Relaxed point defects in SiC (P63mc)

Each is one defect in a periodic cell, named by the atoms that it adds and removes. Nearby atoms may have rearranged, and its site needn't be the most stable one. Unless it was free, the lattice is the bulk crystal's, which may come from another functional.

Sn in place of one Si atom (C32Si31Sn, charge +2), loosely relaxed in r2SCAN:
64
Lattice="7.6885 2.6634 -5.0481 -1.5377 7.9901 -5.0481 7.6885 2.6634 5.0481" pbc="T T T"
C 4.606 9.78 -8.184
C 7.679 9.77 -8.183
Si 3.064 8.881 -7.56
Si 6.136 8.884 -7.554
C 7.694 6.529 -5.755
C 3.037 8.89 -5.66
C 6.118 8.937 -5.672
C 9.26 8.954 -5.661
C 4.619 6.249 -5.648
C 10.794 11.587 -5.645
Si 3.04 7.128 -5.002
Si 6.129 7.208 -5.029
Si 9.248 7.224 -5.019
Si 4.608 9.787 -5.023
Si 7.693 9.771 -5.033
Si 10.786 9.8 -5.016
Si 12.394 12.325 -5.022
Si 4.476 4.571 -4.932
Sn 7.7 4.738 -4.832
C 4.622 9.735 -3.163
C 7.677 9.728 -3.166
C 4.611 4.435 -3.105
C 10.762 4.447 -3.101
C 1.558 4.471 -3.132
C 3.081 7.117 -3.12
C 6.16 7.077 -3.139
C 9.234 7.115 -3.118
C 12.331 7.09 -3.08
C 10.771 9.773 -3.122
C 13.819 9.771 -3.127
C 7.693 4.457 -2.836
Si 0.001 3.606 -2.557
Si 3.05 3.54 -2.491
Si 1.546 6.238 -2.499
Si 4.617 6.226 -2.482
Si 10.776 6.241 -2.482
Si 6.152 8.836 -2.501
Si 3.104 8.884 -2.487
Si 9.223 8.901 -2.507
Si 12.307 8.882 -2.497
Si 6.133 3.534 -2.444
Si 9.248 3.527 -2.44
Si 7.699 6.27 -2.403
C 14.517 5.871 -0.849
C 9.266 3.547 -0.576
C 3.047 3.566 -0.593
C 6.128 3.558 -0.576
C 4.596 6.178 -0.594
C 7.725 6.226 -0.559
C 10.803 6.227 -0.59
C 6.145 8.68 -0.607
C 9.215 8.91 -0.609
Si 7.712 4.452 -0.016
Si 9.226 7.139 0.047
Si 7.597 9.647 0.024
Si 3.214 1.896 0.12
Si 4.623 4.442 0.059
Si 10.781 4.438 0.057
Si 6.146 7.01 0.052
C 7.691 4.501 1.838
C 10.732 4.426 1.964
Si 9.138 3.515 2.446
Si 6.241 3.522 2.454
C 8.565 3.208 4.196

Mn in place of one Si atom (C32MnSi31, charge +1, atomic moments summing to 2 μB), relaxed in r2SCAN:
64
Lattice="7.6885 2.6634 -5.0481 -1.5377 7.9901 -5.0481 7.6885 2.6634 5.0481" pbc="T T T"
C 4.608 9.759 -8.172
C 7.686 9.758 -8.172
Si 3.068 8.875 -7.547
Si 6.147 8.872 -7.547
C 4.607 6.218 -5.654
C 7.689 6.246 -5.661
C 3.071 8.878 -5.652
C 6.149 8.87 -5.654
C 9.223 8.879 -5.653
C 10.761 11.543 -5.653
Mn 7.688 4.439 -5.066
Si 4.593 4.459 -5.009
Si -0.009 7.077 -5.009
Si 3.069 7.105 -5.021
Si 6.122 7.109 -5.008
Si 9.252 7.108 -5.006
Si 4.61 9.765 -5.026
Si 7.683 9.764 -5.026
Si 10.768 9.762 -5.018
Si 12.31 12.402 -5.007
C 1.538 4.441 -3.129
C 4.603 4.442 -3.125
C 7.686 4.44 -3.14
C 10.768 4.443 -3.125
C 3.073 7.104 -3.127
C 6.143 7.108 -3.124
C 9.23 7.109 -3.123
C 12.299 7.107 -3.131
C 4.611 9.763 -3.131
C 7.684 9.764 -3.13
C 10.759 9.767 -3.126
C 13.834 9.764 -3.13
Si 6.13 3.541 -2.515
Si 9.244 3.54 -2.514
Si 3.071 3.55 -2.5
Si 1.54 6.214 -2.501
Si 4.607 6.217 -2.496
Si 7.687 6.236 -2.514
Si 10.768 6.218 -2.498
Si 3.077 8.876 -2.501
Si 6.148 8.881 -2.5
Si 9.224 8.884 -2.499
Si 12.297 8.88 -2.501
C 1.567 0.869 -0.612
C 3.082 3.556 -0.605
C 6.16 3.552 -0.611
C 9.221 3.553 -0.611
C 4.613 6.215 -0.604
C 7.692 6.206 -0.611
C 10.768 6.219 -0.606
C 13.812 6.197 -0.613
C 6.15 8.869 -0.605
C 9.223 8.88 -0.604
Si 3.092 1.795 0.038
Si 4.619 4.444 0.02
Si 7.69 4.438 0.012
Si 10.762 4.443 0.021
Si 6.149 7.094 0.021
Si 9.225 7.104 0.023
C 7.686 4.439 1.918
C 10.763 4.443 1.917
Si 6.147 3.55 2.521
Si 9.227 3.551 2.523
Si 7.687 6.216 2.521

Mn in place of one Si atom (C32MnSi31, charge -1, atomic moments summing to 3.6 μB), loosely relaxed in r2SCAN:
64
Lattice="7.6885 2.6634 -5.0481 -1.5377 7.9901 -5.0481 7.6885 2.6634 5.0481" pbc="T T T"
C 4.607 9.763 -8.174
C 7.694 9.758 -8.176
Si 3.077 8.877 -7.545
Si 6.15 8.882 -7.547
C 4.611 6.215 -5.656
C 7.684 6.349 -5.723
C 3.106 8.878 -5.651
C 6.146 8.901 -5.652
C 9.241 8.892 -5.654
C 10.76 11.531 -5.655
Si 4.589 4.436 -5.025
Mn 7.69 4.437 -5.043
Si 0.017 7.106 -5.027
Si 3.077 7.102 -5.033
Si 6.157 7.112 -5.043
Si 9.218 7.104 -5.045
Si 4.619 9.772 -5.019
Si 7.694 9.762 -5.025
Si 10.766 9.768 -5.025
Si 12.295 12.435 -5.019
C 1.543 4.441 -3.144
C 4.604 4.439 -3.127
C 10.766 4.435 -3.128
C 3.074 7.104 -3.135
C 6.147 7.104 -3.137
C 9.217 7.094 -3.141
C 12.287 7.11 -3.134
C 4.613 9.767 -3.126
C 7.688 9.761 -3.132
C 10.757 9.765 -3.128
C 13.823 9.773 -3.143
C 7.679 4.399 -3.037
Si 6.143 3.543 -2.488
Si 9.225 3.54 -2.494
Si -0.003 3.576 -2.503
Si 3.072 3.551 -2.502
Si 1.541 6.211 -2.503
Si 4.611 6.214 -2.509
Si 7.68 6.197 -2.514
Si 10.754 6.21 -2.504
Si 3.076 8.878 -2.5
Si 6.152 8.881 -2.5
Si 9.221 8.868 -2.503
Si 12.297 8.879 -2.502
C 1.672 0.834 -0.63
C 9.23 3.548 -0.59
C 3.079 3.551 -0.606
C 6.138 3.554 -0.586
C 4.611 6.218 -0.612
C 7.676 6.209 -0.599
C 10.736 6.209 -0.61
C 13.716 6.172 -0.617
C 6.154 8.885 -0.604
C 9.236 8.857 -0.61
Si 3.095 1.767 0.018
Si 4.605 4.445 0.023
Si 7.683 4.435 0.031
Si 10.766 4.439 0.022
Si 6.142 7.109 0.018
Si 9.22 7.094 0.017
C 7.687 4.443 1.938
C 10.772 4.446 1.912
Si 6.134 3.557 2.56
Si 9.244 3.552 2.561

Mn in place of one Si atom (C32MnSi31, charge -3, atomic moments summing to 3.9 μB), loosely relaxed in r2SCAN:
64
Lattice="7.6885 2.6634 -5.0481 -1.5377 7.9901 -5.0481 7.6885 2.6634 5.0481" pbc="T T T"
C 4.612 9.772 -8.183
C 7.691 9.767 -8.18
Si 3.08 8.884 -7.549
Si 6.148 8.887 -7.549
C 4.612 6.214 -5.661
C 7.682 6.382 -5.718
C 3.106 8.88 -5.655
C 6.141 8.909 -5.653
C 9.242 8.895 -5.655
C 10.757 11.518 -5.656
Mn 7.701 4.43 -4.983
Si 0.009 7.11 -5.04
Si 3.078 7.101 -5.042
Si 6.166 7.102 -5.044
Si 9.203 7.099 -5.043
Si 4.612 9.778 -5.021
Si 7.693 9.762 -5.025
Si 10.759 9.767 -5.028
Si 12.292 12.45 -5.043
C 1.545 4.441 -3.137
C 4.613 4.438 -3.135
C 10.763 4.436 -3.132
C 3.076 7.101 -3.139
C 6.151 7.101 -3.134
C 9.219 7.1 -3.135
C 12.285 7.112 -3.14
C 4.614 9.758 -3.137
C 7.686 9.75 -3.139
C 10.757 9.769 -3.13
C 13.821 9.774 -3.139
C 7.688 4.439 -2.936
Si -0.005 3.565 -2.484
Si 3.079 3.551 -2.509
Si 6.164 3.561 -2.486
Si 9.214 3.558 -2.487
Si 1.537 6.214 -2.502
Si 4.619 6.21 -2.513
Si 7.686 6.198 -2.487
Si 10.754 6.211 -2.501
Si 3.075 8.878 -2.503
Si 6.153 8.875 -2.508
Si 9.223 8.87 -2.5
Si 12.3 8.878 -2.506
C 1.692 0.798 -0.668
C 13.69 6.136 -0.67
C 9.239 3.543 -0.58
C 3.073 3.551 -0.611
C 6.125 3.554 -0.581
C 4.611 6.215 -0.611
C 7.672 6.234 -0.581
C 10.731 6.207 -0.605
C 9.239 8.849 -0.606
C 6.148 8.879 -0.61
Si 3.073 1.762 0.007
Si 4.597 4.438 0.023
Si 7.682 4.442 0.02
Si 10.769 4.436 0.022
Si 6.143 7.116 0.023
Si 9.214 7.095 0.027
Si 12.309 7.088 0.004
C 7.69 4.437 1.924
C 10.776 4.448 1.908
Si 6.135 3.549 2.563
Si 9.244 3.54 2.563

Mn in place of one Si atom (C32MnSi31, charge -2, atomic moments summing to 4.3 μB), relaxed in r2SCAN:
64
Lattice="7.6885 2.6634 -5.0481 -1.5377 7.9901 -5.0481 7.6885 2.6634 5.0481" pbc="T T T"
C 4.61 9.774 -8.183
C 7.692 9.767 -8.18
Si 6.148 8.889 -7.553
Si 3.081 8.885 -7.548
C 4.615 6.213 -5.655
C 7.683 6.381 -5.717
C 3.108 8.877 -5.654
C 6.142 8.909 -5.658
C 9.245 8.893 -5.655
C 10.76 11.517 -5.655
Mn 7.69 4.438 -5.012
Si 0.016 7.111 -5.04
Si 3.08 7.098 -5.036
Si 6.166 7.115 -5.041
Si 9.206 7.104 -5.04
Si 4.617 9.773 -5.023
Si 7.695 9.76 -5.027
Si 10.765 9.765 -5.027
Si 12.29 12.445 -5.04
C 1.544 4.442 -3.138
C 4.61 4.438 -3.133
C 10.764 4.434 -3.132
C 3.076 7.102 -3.137
C 6.149 7.105 -3.133
C 9.217 7.1 -3.135
C 12.283 7.111 -3.139
C 4.613 9.758 -3.138
C 7.687 9.753 -3.139
C 10.76 9.768 -3.128
C 13.822 9.776 -3.139
C 7.687 4.439 -2.951
Si -0.005 3.569 -2.489
Si 3.075 3.551 -2.503
Si 6.162 3.562 -2.484
Si 9.212 3.558 -2.484
Si 1.538 6.214 -2.502
Si 4.617 6.212 -2.513
Si 7.684 6.198 -2.485
Si 10.752 6.21 -2.504
Si 3.075 8.878 -2.502
Si 6.15 8.878 -2.504
Si 9.223 8.869 -2.5
Si 12.299 8.879 -2.5
C 1.688 0.8 -0.667
C 13.691 6.135 -0.667
C 3.072 3.548 -0.607
C 9.24 3.542 -0.58
C 6.128 3.552 -0.58
C 4.613 6.214 -0.612
C 7.675 6.232 -0.581
C 10.732 6.206 -0.609
C 9.242 8.849 -0.606
C 6.15 8.881 -0.608
Si 3.075 1.756 0.009
Si 4.599 4.439 0.023
Si 7.683 4.441 0.023
Si 10.771 4.435 0.022
Si 6.143 7.113 0.023
Si 9.22 7.094 0.026
Si 12.297 7.082 0.007
C 7.685 4.44 1.926
C 10.773 4.446 1.909
Si 6.132 3.545 2.56
Si 9.24 3.542 2.559

Mn in place of one Si atom (C32MnSi31, atomic moments summing to 2.8 μB), loosely relaxed in r2SCAN:
64
Lattice="7.6885 2.6634 -5.0481 -1.5377 7.9901 -5.0481 7.6885 2.6634 5.0481" pbc="T T T"
C 4.611 9.768 -8.176
C 7.694 9.757 -8.175
Si 3.075 8.88 -7.547
Si 6.151 8.883 -7.547
C 4.605 6.219 -5.654
C 7.653 6.297 -5.672
C 3.099 8.878 -5.654
C 6.146 8.896 -5.654
C 9.227 8.879 -5.655
C 10.764 11.539 -5.655
Mn 7.705 4.43 -5.083
Si 4.584 4.449 -5.021
Si 0.02 7.084 -5.02
Si 3.072 7.104 -5.027
Si 6.126 7.122 -5.022
Si 9.232 7.097 -5.018
Si 4.619 9.774 -5.025
Si 7.688 9.765 -5.026
Si 10.765 9.764 -5.019
Si 12.309 12.425 -5.017
C 1.534 4.436 -3.128
C 4.602 4.443 -3.127
C 7.699 4.432 -3.112
C 10.773 4.438 -3.127
C 3.072 7.103 -3.129
C 6.141 7.109 -3.127
C 9.223 7.102 -3.129
C 12.288 7.11 -3.135
C 4.613 9.769 -3.129
C 7.687 9.76 -3.133
C 10.759 9.768 -3.126
C 13.826 9.772 -3.136
Si 3.07 3.546 -2.499
Si 9.24 3.543 -2.511
Si -0.014 3.562 -2.508
Si 6.142 3.552 -2.513
Si 1.538 6.21 -2.502
Si 4.607 6.217 -2.5
Si 7.683 6.221 -2.513
Si 10.759 6.211 -2.499
Si 3.079 8.878 -2.503
Si 6.151 8.884 -2.499
Si 9.223 8.875 -2.499
Si 12.295 8.881 -2.5
C 1.644 0.824 -0.61
C 3.076 3.544 -0.603
C 6.152 3.562 -0.602
C 9.226 3.551 -0.604
C 4.608 6.217 -0.607
C 7.68 6.207 -0.602
C 10.746 6.208 -0.605
C 13.751 6.203 -0.623
C 6.157 8.879 -0.604
C 9.237 8.856 -0.605
Si 3.1 1.766 0.028
Si 4.606 4.445 0.02
Si 7.689 4.438 0.024
Si 10.764 4.439 0.022
Si 6.142 7.104 0.02
Si 9.222 7.092 0.023
C 7.688 4.438 1.936
C 10.767 4.442 1.915
Si 6.134 3.557 2.54
Si 9.238 3.543 2.554
